Relaxed crystal structures

NiWO4 (Cmcm), relaxed in r2SCAN+U:
{"group": "Cmcm", "cell": {"a": 5.726, "b": 8.602, "c": 6.254}, "sites": [["Ni", "4a", 0, 0, 0], ["W", "4c", 0, 0.3544, 0.25], ["O", "8f", 0, 0.2345, 0.0241], ["O", "8g", 0.2583, 0.4774, 0.25]]}

NiTc2O8 (P-3m1), relaxed in r2SCAN+U:
{"group": "P-3m1", "cell": {"a": 5.643, "c": 6.28}, "sites": [["Ni", "1a", 0, 0, 0], ["Tc", "2d", "1/3", "2/3", 0.2777], ["O", "2d", "1/3", "2/3", 0.5468], ["O", "6i", 0.1675, 0.8325, 0.1867]]}
